Relaxed surfaces of LaCu6 (P21/c)

Miller indices refer to the conventional cell with roughly a = 5.1 Å, b = 10.2 Å, c = 8.1 Å, beta = 91.5°. A slab's termination, or an adsorbate's site, needn't be the most stable one. Unless it was free, the lattice is the bulk crystal's, which may come from another functional.

A (110) slab (48 Cu and 8 La atoms), relaxed in r2SCAN with the first 24 atoms held:
56
Lattice="8.082 0 0 0.3224 11.3547 0 0 0 23.9189" pbc="T T F"
Cu 4.631 4.341 10.118
Cu 4.608 1.758 10.546
Cu 7.763 7.348 10.579
Cu 7.814 9.762 10.631
Cu 7.371 4.972 10.746
Cu 5.074 10.642 10.76
La 1.839 0.057 11.002
Cu 0.567 2.799 11.067
La 2.202 5.626 11.217
Cu 3.722 8.501 11.156
Cu 5.366 6.436 11.378
Cu 6.757 0.671 11.553
Cu 1.325 8.408 12.366
Cu 2.716 2.643 12.541
La 5.88 3.452 12.702
Cu 4.36 0.578 12.763
Cu 7.515 6.28 12.852
La 6.243 9.022 12.917
Cu 0.711 4.107 13.173
Cu 3.33 9.791 13.159
Cu 0.319 1.73 13.34
Cu 0.59 10.672 13.288
Cu 3.474 7.321 13.373
Cu 3.451 4.738 13.801
La 6.224 5.818 8.216
Cu 4.568 2.78 8.3
La 6.171 0.051 8.365
Cu 3.008 4.869 8.357
Cu 7.824 8.582 8.44
Cu 1.397 10.546 8.362
Cu 3.09 0.748 8.482
Cu 1.165 6.484 8.559
Cu 0.706 1.647 8.753
Cu 0.672 4.103 8.913
Cu 3.709 9.672 8.918
Cu 3.681 7.13 9.102
Cu 6.703 2.829 9.572
Cu 2.636 2.868 9.749
Cu 5.714 8.485 9.68
Cu 1.713 8.52 9.761
Cu 2.368 0.594 14.239
Cu 6.369 0.559 14.158
Cu 5.446 6.211 14.17
Cu 1.379 6.25 14.347
Cu 4.401 1.948 14.817
Cu 7.41 4.975 15.006
Cu 4.695 10.761 15.001
Cu 7.376 7.432 15.166
Cu 6.917 2.594 15.359
Cu 4.992 8.331 15.437
Cu 0.258 0.496 15.479
Cu 5.074 4.209 15.562
Cu 3.514 6.298 15.619
La 1.911 9.028 15.554
Cu 7.008 9.887 15.557
La 1.858 3.261 15.703

A (110) slab (48 Cu and 8 La atoms), relaxed in r2SCAN with the first 28 atoms held:
56
Lattice="8.082 0 0 0.3224 11.3547 0 0 0 23.9189" pbc="T T F"
La 6.224 5.818 6.966
La 6.171 0.051 7.115
Cu 4.568 2.78 7.05
Cu 3.008 4.869 7.107
Cu 1.397 10.546 7.112
Cu 3.09 0.748 7.232
Cu 7.824 8.582 7.19
Cu 1.165 6.484 7.309
Cu 0.706 1.647 7.503
Cu 0.672 4.103 7.663
Cu 3.709 9.672 7.668
Cu 3.681 7.13 7.852
Cu 6.703 2.829 8.322
Cu 5.714 8.485 8.43
Cu 2.636 2.868 8.499
Cu 1.713 8.52 8.511
Cu 4.631 4.341 8.868
Cu 4.608 1.758 9.296
Cu 7.763 7.348 9.329
Cu 7.814 9.762 9.381
Cu 7.371 4.972 9.496
Cu 5.074 10.642 9.51
La 1.839 0.057 9.752
Cu 0.567 2.799 9.817
Cu 3.722 8.501 9.906
La 2.202 5.626 9.967
Cu 5.366 6.436 10.128
Cu 6.757 0.671 10.303
Cu 1.346 8.403 11.11
Cu 2.725 2.623 11.307
Cu 4.367 0.609 11.521
La 5.88 3.42 11.462
Cu 7.601 6.271 11.584
La 6.241 8.987 11.617
Cu 0.811 4.097 11.935
Cu 3.27 9.812 11.93
Cu 0.363 1.707 12.058
Cu 3.474 7.367 12.126
Cu 0.67 10.578 12.165
Cu 3.333 4.764 12.538
Cu 5.445 6.186 12.846
Cu 6.414 0.534 12.877
Cu 2.399 0.602 13.029
Cu 1.39 6.265 13.137
Cu 4.455 1.893 13.632
Cu 7.412 4.957 13.718
Cu 4.732 10.73 13.726
Cu 7.382 7.412 13.886
Cu 6.926 2.583 14.105
Cu 0.276 0.518 14.249
Cu 5.027 8.31 14.162
Cu 5.054 4.201 14.259
Cu 7.054 9.864 14.253
Cu 3.556 6.299 14.356
La 1.95 9.004 14.367
La 1.88 3.247 14.479

A (110) slab with H2O added as an adsorbate (48 Cu, 2 H, 8 La and 1 O atoms), relaxed in r2SCAN with the first 28 atoms held:
59
Lattice="8.082 0 0 0.3224 11.3547 0 0 0 23.9189" pbc="T T F"
La 6.224 5.818 6.966
La 6.171 0.051 7.115
Cu 4.568 2.78 7.05
Cu 3.008 4.869 7.107
Cu 1.397 10.546 7.112
Cu 3.09 0.748 7.232
Cu 7.824 8.582 7.19
Cu 1.165 6.484 7.309
Cu 0.706 1.647 7.503
Cu 0.672 4.103 7.663
Cu 3.709 9.672 7.668
Cu 3.681 7.13 7.852
Cu 6.703 2.829 8.322
Cu 5.714 8.485 8.43
Cu 2.636 2.868 8.499
Cu 1.713 8.52 8.511
Cu 4.631 4.341 8.868
Cu 4.608 1.758 9.296
Cu 7.763 7.348 9.329
Cu 7.814 9.762 9.381
Cu 7.371 4.972 9.496
Cu 5.074 10.642 9.51
La 1.839 0.057 9.752
Cu 0.567 2.799 9.817
Cu 3.722 8.501 9.906
La 2.202 5.626 9.967
Cu 5.366 6.436 10.128
Cu 6.757 0.671 10.303
Cu 1.345 8.4 11.11
Cu 2.722 2.617 11.301
Cu 4.365 0.61 11.519
La 5.875 3.428 11.463
Cu 7.6 6.271 11.583
La 6.238 8.982 11.617
Cu 3.277 9.814 11.923
Cu 0.817 4.093 11.951
Cu 0.359 1.707 12.057
Cu 3.464 7.368 12.129
Cu 0.661 10.576 12.155
Cu 3.313 4.752 12.561
Cu 5.434 6.191 12.848
Cu 6.409 0.531 12.874
Cu 2.394 0.594 13.023
Cu 1.38 6.264 13.158
Cu 4.452 1.891 13.628
Cu 7.387 4.957 13.7
Cu 4.732 10.733 13.727
Cu 7.381 7.406 13.906
Cu 6.915 2.579 14.096
Cu 0.273 0.516 14.242
Cu 5.024 8.312 14.162
Cu 7.05 9.863 14.249
Cu 5.047 4.201 14.259
Cu 3.542 6.309 14.365
La 1.951 9.02 14.364
La 1.864 3.235 14.552
H 1.19 5.544 16.134
H 8.054 4.678 16.432
O 0.938 4.686 16.531

A (110) slab with H2O added as an adsorbate (48 Cu, 2 H, 8 La and 1 O atoms), relaxed in r2SCAN with the first 28 atoms held:
59
Lattice="8.082 0 0 0.3224 11.3547 0 0 0 23.9189" pbc="T T F"
La 6.224 5.818 6.966
La 6.171 0.051 7.115
Cu 4.568 2.78 7.05
Cu 3.008 4.869 7.107
Cu 1.397 10.546 7.112
Cu 3.09 0.748 7.232
Cu 7.824 8.582 7.19
Cu 1.165 6.484 7.309
Cu 0.706 1.647 7.503
Cu 0.672 4.103 7.663
Cu 3.709 9.672 7.668
Cu 3.681 7.13 7.852
Cu 6.703 2.829 8.322
Cu 5.714 8.485 8.43
Cu 2.636 2.868 8.499
Cu 1.713 8.52 8.511
Cu 4.631 4.341 8.868
Cu 4.608 1.758 9.296
Cu 7.763 7.348 9.329
Cu 7.814 9.762 9.381
Cu 7.371 4.972 9.496
Cu 5.074 10.642 9.51
La 1.839 0.057 9.752
Cu 0.567 2.799 9.817
Cu 3.722 8.501 9.906
La 2.202 5.626 9.967
Cu 5.366 6.436 10.128
Cu 6.757 0.671 10.303
Cu 1.343 8.402 11.11
Cu 2.719 2.613 11.307
Cu 4.364 0.607 11.52
La 5.882 3.425 11.461
Cu 7.601 6.269 11.585
La 6.234 8.99 11.617
Cu 0.813 4.094 11.941
Cu 3.27 9.816 11.932
Cu 0.354 1.703 12.054
Cu 3.467 7.37 12.12
Cu 0.663 10.574 12.168
Cu 3.317 4.747 12.556
Cu 5.443 6.192 12.835
Cu 6.404 0.538 12.88
Cu 2.391 0.601 13.03
Cu 1.39 6.256 13.145
Cu 4.436 1.906 13.618
Cu 7.407 4.958 13.722
Cu 4.729 10.738 13.732
Cu 7.384 7.413 13.881
Cu 6.91 2.58 14.107
Cu 0.27 0.517 14.247
Cu 5.059 4.211 14.243
Cu 5.028 8.314 14.165
Cu 7.053 9.865 14.247
Cu 3.561 6.312 14.352
La 1.95 8.994 14.373
La 1.867 3.246 14.556
H 3.295 4.878 16.468
O 2.987 4.011 16.814
H 3.805 3.539 17.019

A (110) slab with NH3 added as an adsorbate (48 Cu, 3 H, 8 La and 1 N atoms), relaxed in r2SCAN with the first 28 atoms held:
60
Lattice="8.082 0 0 0.3224 11.3547 0 0 0 23.9189" pbc="T T F"
La 6.224 5.818 6.966
La 6.171 0.051 7.115
Cu 4.568 2.78 7.05
Cu 3.008 4.869 7.107
Cu 1.397 10.546 7.112
Cu 3.09 0.748 7.232
Cu 7.824 8.582 7.19
Cu 1.165 6.484 7.309
Cu 0.706 1.647 7.503
Cu 0.672 4.103 7.663
Cu 3.709 9.672 7.668
Cu 3.681 7.13 7.852
Cu 6.703 2.829 8.322
Cu 5.714 8.485 8.43
Cu 2.636 2.868 8.499
Cu 1.713 8.52 8.511
Cu 4.631 4.341 8.868
Cu 4.608 1.758 9.296
Cu 7.763 7.348 9.329
Cu 7.814 9.762 9.381
Cu 7.371 4.972 9.496
Cu 5.074 10.642 9.51
La 1.839 0.057 9.752
Cu 0.567 2.799 9.817
Cu 3.722 8.501 9.906
La 2.202 5.626 9.967
Cu 5.366 6.436 10.128
Cu 6.757 0.671 10.303
Cu 1.342 8.405 11.107
Cu 2.719 2.616 11.309
Cu 4.363 0.603 11.516
La 5.883 3.427 11.46
Cu 7.594 6.27 11.587
La 6.233 8.989 11.618
Cu 0.807 4.101 11.933
Cu 3.272 9.817 11.928
Cu 0.352 1.708 12.058
Cu 3.461 7.369 12.13
Cu 0.655 10.582 12.157
Cu 3.32 4.748 12.556
Cu 5.437 6.193 12.842
Cu 6.401 0.539 12.882
Cu 2.386 0.602 13.029
Cu 1.383 6.256 13.144
Cu 4.433 1.911 13.599
Cu 7.402 4.959 13.726
Cu 4.721 10.744 13.737
Cu 7.374 7.412 13.89
Cu 6.906 2.58 14.11
Cu 5.014 8.316 14.161
Cu 0.265 0.514 14.252
Cu 5.055 4.21 14.25
Cu 7.04 9.867 14.255
Cu 3.551 6.3 14.361
La 1.935 9.003 14.353
La 1.865 3.234 14.548
H 3.907 2.262 16.578
N 3.136 2.835 16.92
H 3.555 3.68 17.295
H 2.704 2.334 17.689

A (10-1) slab (48 Cu and 8 La atoms), relaxed in r2SCAN:
56
Lattice="9.2765 0 0 0 10.1532 0 0 0 23.6442" pbc="T T F"
Cu 4.559 0.11 7.919
Cu 0.313 9.24 7.968
Cu 2.123 0.772 8.382
Cu 8.959 1.456 8.429
Cu 6.265 1.98 8.398
Cu 3.951 2.485 8.358
Cu 1.599 3.137 8.427
La 8.056 4.461 8.426
La 3.632 5.666 8.535
Cu 7.151 9.948 8.785
Cu 0.882 7.094 8.913
Cu 7.814 7.616 8.873
Cu 5.407 8.211 8.938
Cu 2.901 8.654 9.055
Cu 1.138 4.95 10.03
Cu 6.216 6.089 10.029
Cu 5.572 3.662 10.328
Cu 7.535 1.817 10.424
Cu 0.672 2.5 10.53
Cu 2.966 3.203 10.496
La 4.596 0.654 10.654
La 0.35 9.588 10.717
Cu 2.101 7.006 11.019
Cu 6.776 8.303 11.002
Cu 8.757 6.544 11.058
Cu 4.392 7.665 11.077
Cu 8.072 4.072 11.225
Cu 3.902 5.265 11.337
Cu 7.027 0.188 12.308
Cu 2.857 9.148 12.419
Cu 2.172 1.467 12.586
Cu 8.827 1.929 12.625
Cu 6.536 2.588 12.567
Cu 4.153 3.226 12.642
La 1.302 4.511 12.927
La 6.332 5.73 12.991
Cu 0.98 7.576 13.114
Cu 7.963 8.28 13.148
Cu 3.393 6.894 13.22
Cu 5.356 8.738 13.316
Cu 4.713 1.013 13.615
Cu 0.514 10.026 13.615
Cu 8.027 3.577 14.59
Cu 0.77 2.018 14.732
Cu 5.521 3.135 14.706
Cu 3.114 2.539 14.771
Cu 3.778 4.871 14.859
La 7.297 0.589 15.109
Cu 1.97 6.532 15.215
Cu 4.663 7.057 15.246
Cu 0.053 8.213 15.217
La 2.873 9.538 15.218
Cu 8.805 5.848 15.262
Cu 6.977 7.562 15.286
Cu 1.339 4.163 15.676
Cu 6.37 5.187 15.725

A (10-1) slab with H2O added as an adsorbate (48 Cu, 2 H, 8 La and 1 O atoms), relaxed in r2SCAN with the first 28 atoms held:
59
Lattice="9.2765 0 0 0 10.1532 0 0 0 23.6442" pbc="T T F"
Cu 4.559 0.11 6.669
Cu 0.313 9.24 6.718
Cu 2.123 0.772 7.132
Cu 6.265 1.98 7.148
Cu 3.951 2.485 7.108
Cu 8.959 1.456 7.179
Cu 1.599 3.137 7.177
La 8.056 4.461 7.176
La 3.632 5.666 7.285
Cu 7.151 9.948 7.535
Cu 7.814 7.616 7.623
Cu 0.882 7.094 7.663
Cu 5.407 8.211 7.688
Cu 2.901 8.654 7.805
Cu 1.138 4.95 8.78
Cu 6.216 6.089 8.779
Cu 5.572 3.662 9.078
Cu 7.535 1.817 9.174
Cu 2.966 3.203 9.246
Cu 0.672 2.5 9.28
La 4.596 0.654 9.404
La 0.35 9.588 9.467
Cu 8.757 6.544 9.808
Cu 2.101 7.006 9.769
Cu 4.392 7.665 9.827
Cu 6.776 8.303 9.752
Cu 8.072 4.072 9.975
Cu 3.902 5.265 10.087
Cu 7.034 0.19 11.055
Cu 2.867 9.156 11.191
Cu 2.167 1.468 11.339
Cu 6.539 2.585 11.317
Cu 8.83 1.921 11.385
Cu 4.16 3.237 11.379
La 1.289 4.517 11.682
La 6.352 5.733 11.738
Cu 0.989 7.582 11.861
Cu 7.972 8.289 11.903
Cu 3.394 6.886 11.971
Cu 5.364 8.731 12.049
Cu 4.684 1.008 12.312
Cu 0.527 10.017 12.397
Cu 8.019 3.548 13.365
Cu 0.757 2.004 13.499
Cu 3.104 2.545 13.501
Cu 5.508 3.117 13.45
Cu 3.781 4.865 13.615
La 7.213 0.524 13.895
Cu 1.972 6.531 13.975
Cu 4.683 7.043 13.98
Cu 7 7.525 14.037
Cu 0.066 8.192 13.977
La 2.953 9.543 14.02
Cu 8.808 5.817 14.054
Cu 1.347 4.152 14.43
Cu 6.359 5.161 14.475
H 4.699 1.565 15.169
O 4.893 0.716 15.663
H 4.864 0.937 16.604

A (10-1) slab with H2O added as an adsorbate (48 Cu, 2 H, 8 La and 1 O atoms), relaxed in r2SCAN with the first 28 atoms held:
59
Lattice="9.2765 0 0 0 10.1532 0 0 0 23.6442" pbc="T T F"
Cu 4.559 0.11 6.669
Cu 0.313 9.24 6.718
Cu 2.123 0.772 7.132
Cu 6.265 1.98 7.148
Cu 3.951 2.485 7.108
Cu 8.959 1.456 7.179
Cu 1.599 3.137 7.177
La 8.056 4.461 7.176
La 3.632 5.666 7.285
Cu 7.151 9.948 7.535
Cu 7.814 7.616 7.623
Cu 0.882 7.094 7.663
Cu 5.407 8.211 7.688
Cu 2.901 8.654 7.805
Cu 1.138 4.95 8.78
Cu 6.216 6.089 8.779
Cu 5.572 3.662 9.078
Cu 7.535 1.817 9.174
Cu 2.966 3.203 9.246
Cu 0.672 2.5 9.28
La 4.596 0.654 9.404
La 0.35 9.588 9.467
Cu 8.757 6.544 9.808
Cu 2.101 7.006 9.769
Cu 4.392 7.665 9.827
Cu 6.776 8.303 9.752
Cu 8.072 4.072 9.975
Cu 3.902 5.265 10.087
Cu 7.031 0.189 11.063
Cu 2.864 9.152 11.175
Cu 2.173 1.463 11.343
Cu 6.533 2.583 11.318
Cu 8.826 1.933 11.376
Cu 4.154 3.222 11.386
La 1.304 4.514 11.681
La 6.336 5.732 11.737
Cu 0.986 7.589 11.854
Cu 7.96 8.274 11.893
Cu 3.389 6.889 11.971
Cu 5.351 8.737 12.063
Cu 4.708 1.009 12.369
Cu 0.489 10.027 12.372
Cu 8.019 3.59 13.307
Cu 0.768 2.021 13.483
Cu 3.113 2.547 13.522
Cu 5.512 3.136 13.453
Cu 3.783 4.881 13.622
La 7.28 0.554 13.93
Cu 1.965 6.537 13.972
Cu 4.659 7.078 13.991
Cu 6.981 7.545 14.036
Cu 0.048 8.188 13.961
La 2.852 9.555 13.972
Cu 8.798 5.824 14.056
Cu 1.349 4.161 14.434
Cu 6.341 5.19 14.473
H 6.945 2.795 15.859
H 8.424 2.461 15.973
O 7.546 2.059 16.084

A (10-1) slab with NH3 added as an adsorbate (48 Cu, 3 H, 8 La and 1 N atoms), relaxed in r2SCAN with the first 28 atoms held:
60
Lattice="9.2765 0 0 0 10.1532 0 0 0 23.6442" pbc="T T F"
Cu 4.559 0.11 6.669
Cu 0.313 9.24 6.718
Cu 2.123 0.772 7.132
Cu 6.265 1.98 7.148
Cu 3.951 2.485 7.108
Cu 8.959 1.456 7.179
Cu 1.599 3.137 7.177
La 8.056 4.461 7.176
La 3.632 5.666 7.285
Cu 7.151 9.948 7.535
Cu 7.814 7.616 7.623
Cu 0.882 7.094 7.663
Cu 5.407 8.211 7.688
Cu 2.901 8.654 7.805
Cu 1.138 4.95 8.78
Cu 6.216 6.089 8.779
Cu 5.572 3.662 9.078
Cu 7.535 1.817 9.174
Cu 2.966 3.203 9.246
Cu 0.672 2.5 9.28
La 4.596 0.654 9.404
La 0.35 9.588 9.467
Cu 8.757 6.544 9.808
Cu 2.101 7.006 9.769
Cu 4.392 7.665 9.827
Cu 6.776 8.303 9.752
Cu 8.072 4.072 9.975
Cu 3.902 5.265 10.087
Cu 7.03 0.19 11.059
Cu 2.861 9.149 11.166
Cu 2.171 1.462 11.342
Cu 6.532 2.584 11.317
Cu 8.826 1.934 11.376
Cu 4.152 3.223 11.387
La 1.303 4.514 11.681
La 6.336 5.73 11.739
Cu 0.983 7.586 11.858
Cu 7.959 8.274 11.896
Cu 3.389 6.889 11.973
Cu 5.352 8.736 12.062
Cu 4.707 1.01 12.366
Cu 0.489 10.026 12.369
Cu 8.022 3.583 13.329
Cu 0.766 2.018 13.484
Cu 3.112 2.545 13.524
Cu 5.513 3.137 13.452
Cu 3.781 4.879 13.627
La 7.276 0.565 13.93
Cu 1.964 6.536 13.976
Cu 4.659 7.074 13.998
Cu 6.979 7.553 14.041
Cu 0.047 8.196 13.968
La 2.854 9.545 13.956
Cu 8.797 5.831 14.051
Cu 1.342 4.161 14.431
Cu 6.349 5.19 14.473
H 8.108 2.507 16.164
N 7.361 1.836 16.339
H 6.515 2.392 16.437
H 7.551 1.392 17.231

A (100) slab with H2O added as an adsorbate (48 Cu, 2 H, 8 La and 1 O atoms), relaxed in r2SCAN with the first 30 atoms held:
59
Lattice="8.082 0 0 0 10.1532 0 0 0 25.7696" pbc="T T F"
Cu 7.334 6.886 6.74
Cu 3.293 8.344 6.74
La 1.75 0.742 7.688
La 5.791 4.335 7.688
Cu 0.793 5.247 7.71
Cu 4.834 9.983 7.71
Cu 3.226 6.119 7.822
Cu 7.267 9.111 7.822
Cu 5.288 7.524 7.851
Cu 1.247 7.706 7.851
Cu 6.724 1.318 8.282
Cu 2.683 3.759 8.282
Cu 4.309 1.855 9.034
Cu 0.268 3.222 9.034
Cu 7.351 6.998 9.139
Cu 3.31 8.232 9.139
Cu 0.345 1.063 10.18
Cu 4.386 4.014 10.18
Cu 2.894 0.17 10.312
Cu 6.935 4.906 10.312
Cu 4.984 6.512 10.265
Cu 0.943 8.717 10.265
Cu 6.375 2.489 10.433
Cu 2.334 2.588 10.433
La 1.847 5.698 10.436
La 5.888 9.531 10.436
Cu 7.192 6.988 11.608
Cu 3.151 8.242 11.608
Cu 4.286 1.911 11.662
Cu 0.245 3.166 11.662
La 1.541 0.623 12.825
La 5.592 4.46 12.818
Cu 5.094 7.562 12.835
Cu 1.056 7.667 12.84
Cu 6.481 1.436 13.03
Cu 2.44 3.642 13.041
Cu 0.501 5.256 12.966
Cu 4.534 9.975 12.951
Cu 3.029 6.128 13.139
Cu 7.079 9.097 13.107
Cu 4.091 1.898 14.127
Cu 0.053 3.171 14.129
Cu 7.149 6.932 14.24
Cu 3.111 8.309 14.24
Cu 4.743 6.411 14.991
Cu 0.692 8.838 14.988
Cu 4.14 4.042 15.341
Cu 0.108 1.044 15.402
Cu 6.141 2.469 15.414
Cu 2.099 2.619 15.423
Cu 2.565 0.185 15.565
Cu 6.6 4.905 15.569
La 5.652 9.43 15.59
La 1.609 5.843 15.683
Cu 4.102 1.846 16.529
Cu 0.059 3.255 16.531
H 3.696 5.217 17.724
O 2.766 5.333 17.992
H 2.466 4.425 18.163

A (100) slab with H2O added as an adsorbate (48 Cu, 2 H, 8 La and 1 O atoms), relaxed in r2SCAN with the first 30 atoms held:
59
Lattice="8.082 0 0 0 10.1532 0 0 0 25.7696" pbc="T T F"
Cu 7.334 6.886 6.74
Cu 3.293 8.344 6.74
La 1.75 0.742 7.688
La 5.791 4.335 7.688
Cu 0.793 5.247 7.71
Cu 4.834 9.983 7.71
Cu 3.226 6.119 7.822
Cu 7.267 9.111 7.822
Cu 5.288 7.524 7.851
Cu 1.247 7.706 7.851
Cu 6.724 1.318 8.282
Cu 2.683 3.759 8.282
Cu 4.309 1.855 9.034
Cu 0.268 3.222 9.034
Cu 7.351 6.998 9.139
Cu 3.31 8.232 9.139
Cu 0.345 1.063 10.18
Cu 4.386 4.014 10.18
Cu 2.894 0.17 10.312
Cu 6.935 4.906 10.312
Cu 4.984 6.512 10.265
Cu 0.943 8.717 10.265
Cu 6.375 2.489 10.433
Cu 2.334 2.588 10.433
La 1.847 5.698 10.436
La 5.888 9.531 10.436
Cu 7.192 6.988 11.608
Cu 3.151 8.242 11.608
Cu 4.286 1.911 11.662
Cu 0.245 3.166 11.662
La 1.551 0.618 12.827
La 5.581 4.452 12.825
Cu 5.101 7.568 12.845
Cu 1.057 7.666 12.837
Cu 0.49 5.248 12.95
Cu 6.489 1.443 13.014
Cu 2.443 3.64 13.014
Cu 4.548 9.98 12.972
Cu 3.045 6.137 13.095
Cu 7.073 9.1 13.133
Cu 4.115 1.924 14.131
Cu 0.072 3.162 14.133
Cu 7.161 6.921 14.236
Cu 3.126 8.298 14.238
Cu 4.746 6.372 14.978
Cu 0.715 8.832 14.983
Cu 0.146 1.039 15.416
Cu 6.174 2.447 15.421
Cu 2.131 2.621 15.42
Cu 4.196 4.028 15.453
Cu 2.595 0.175 15.557
Cu 6.639 4.889 15.564
La 1.624 5.789 15.568
La 5.672 9.411 15.686
Cu 4.128 1.813 16.536
Cu 0.087 3.253 16.541
H 6.169 6.89 17.076
O 5.998 7.695 17.622
H 5.404 7.414 18.326

A (100) slab with NH3 added as an adsorbate (48 Cu, 3 H, 8 La and 1 N atoms), relaxed in r2SCAN with the first 30 atoms held:
60
Lattice="8.082 0 0 0 10.1532 0 0 0 25.7696" pbc="T T F"
Cu 7.334 6.886 6.74
Cu 3.293 8.344 6.74
La 1.75 0.742 7.688
La 5.791 4.335 7.688
Cu 0.793 5.247 7.71
Cu 4.834 9.983 7.71
Cu 3.226 6.119 7.822
Cu 7.267 9.111 7.822
Cu 5.288 7.524 7.851
Cu 1.247 7.706 7.851
Cu 6.724 1.318 8.282
Cu 2.683 3.759 8.282
Cu 4.309 1.855 9.034
Cu 0.268 3.222 9.034
Cu 7.351 6.998 9.139
Cu 3.31 8.232 9.139
Cu 0.345 1.063 10.18
Cu 4.386 4.014 10.18
Cu 2.894 0.17 10.312
Cu 6.935 4.906 10.312
Cu 4.984 6.512 10.265
Cu 0.943 8.717 10.265
Cu 6.375 2.489 10.433
Cu 2.334 2.588 10.433
La 1.847 5.698 10.436
La 5.888 9.531 10.436
Cu 7.192 6.988 11.608
Cu 3.151 8.242 11.608
Cu 4.286 1.911 11.662
Cu 0.245 3.166 11.662
La 1.549 0.62 12.833
La 5.583 4.45 12.83
Cu 5.103 7.568 12.842
Cu 1.059 7.666 12.84
Cu 0.487 5.246 12.948
Cu 6.489 1.441 13.009
Cu 2.444 3.64 13.012
Cu 4.541 9.981 12.965
Cu 3.05 6.138 13.082
Cu 7.081 9.098 13.12
Cu 4.119 1.925 14.134
Cu 0.078 3.153 14.135
Cu 7.163 6.923 14.234
Cu 3.125 8.297 14.24
Cu 4.747 6.379 14.982
Cu 0.712 8.827 14.996
Cu 0.159 1.037 15.445
Cu 6.183 2.442 15.426
Cu 2.14 2.621 15.426
Cu 4.212 4.027 15.468
Cu 2.594 0.17 15.566
Cu 6.643 4.894 15.561
La 1.64 5.78 15.553
La 5.672 9.405 15.669
Cu 4.133 1.808 16.54
Cu 0.094 3.263 16.544
H 6.006 7.016 17.579
N 5.927 7.965 17.948
H 6.773 8.151 18.477
H 5.155 7.97 18.605

A (100) slab (48 Cu and 8 La atoms), relaxed in r2SCAN with the first 30 atoms held:
56
Lattice="8.082 0 0 0 10.1532 0 0 0 25.7696" pbc="T T F"
Cu 7.334 6.886 6.74
Cu 3.293 8.344 6.74
La 1.75 0.742 7.688
La 5.791 4.335 7.688
Cu 0.793 5.247 7.71
Cu 4.834 9.983 7.71
Cu 3.226 6.119 7.822
Cu 7.267 9.111 7.822
Cu 5.288 7.524 7.851
Cu 1.247 7.706 7.851
Cu 6.724 1.318 8.282
Cu 2.683 3.759 8.282
Cu 4.309 1.855 9.034
Cu 0.268 3.222 9.034
Cu 7.351 6.998 9.139
Cu 3.31 8.232 9.139
Cu 0.345 1.063 10.18
Cu 4.386 4.014 10.18
Cu 2.894 0.17 10.312
Cu 6.935 4.906 10.312
Cu 4.984 6.512 10.265
Cu 0.943 8.717 10.265
Cu 6.375 2.489 10.433
Cu 2.334 2.588 10.433
La 1.847 5.698 10.436
La 5.888 9.531 10.436
Cu 7.192 6.988 11.608
Cu 3.151 8.242 11.608
Cu 4.286 1.911 11.662
Cu 0.245 3.166 11.662
La 1.551 0.621 12.831
La 5.587 4.454 12.831
Cu 5.104 7.568 12.839
Cu 1.062 7.665 12.836
Cu 6.49 1.44 13.008
Cu 2.447 3.643 13.015
Cu 0.495 5.249 12.958
Cu 4.537 9.984 12.953
Cu 3.049 6.138 13.096
Cu 7.093 9.099 13.095
Cu 4.118 1.921 14.13
Cu 0.078 3.159 14.135
Cu 7.164 6.931 14.237
Cu 3.126 8.302 14.237
Cu 4.751 6.397 14.992
Cu 0.709 8.831 14.988
Cu 0.153 1.035 15.432
Cu 6.181 2.442 15.418
Cu 2.139 2.62 15.42
Cu 4.205 4.029 15.445
Cu 2.595 0.169 15.563
Cu 6.637 4.896 15.558
La 1.637 5.806 15.582
La 5.675 9.414 15.576
Cu 4.139 1.803 16.531
Cu 0.093 3.252 16.536
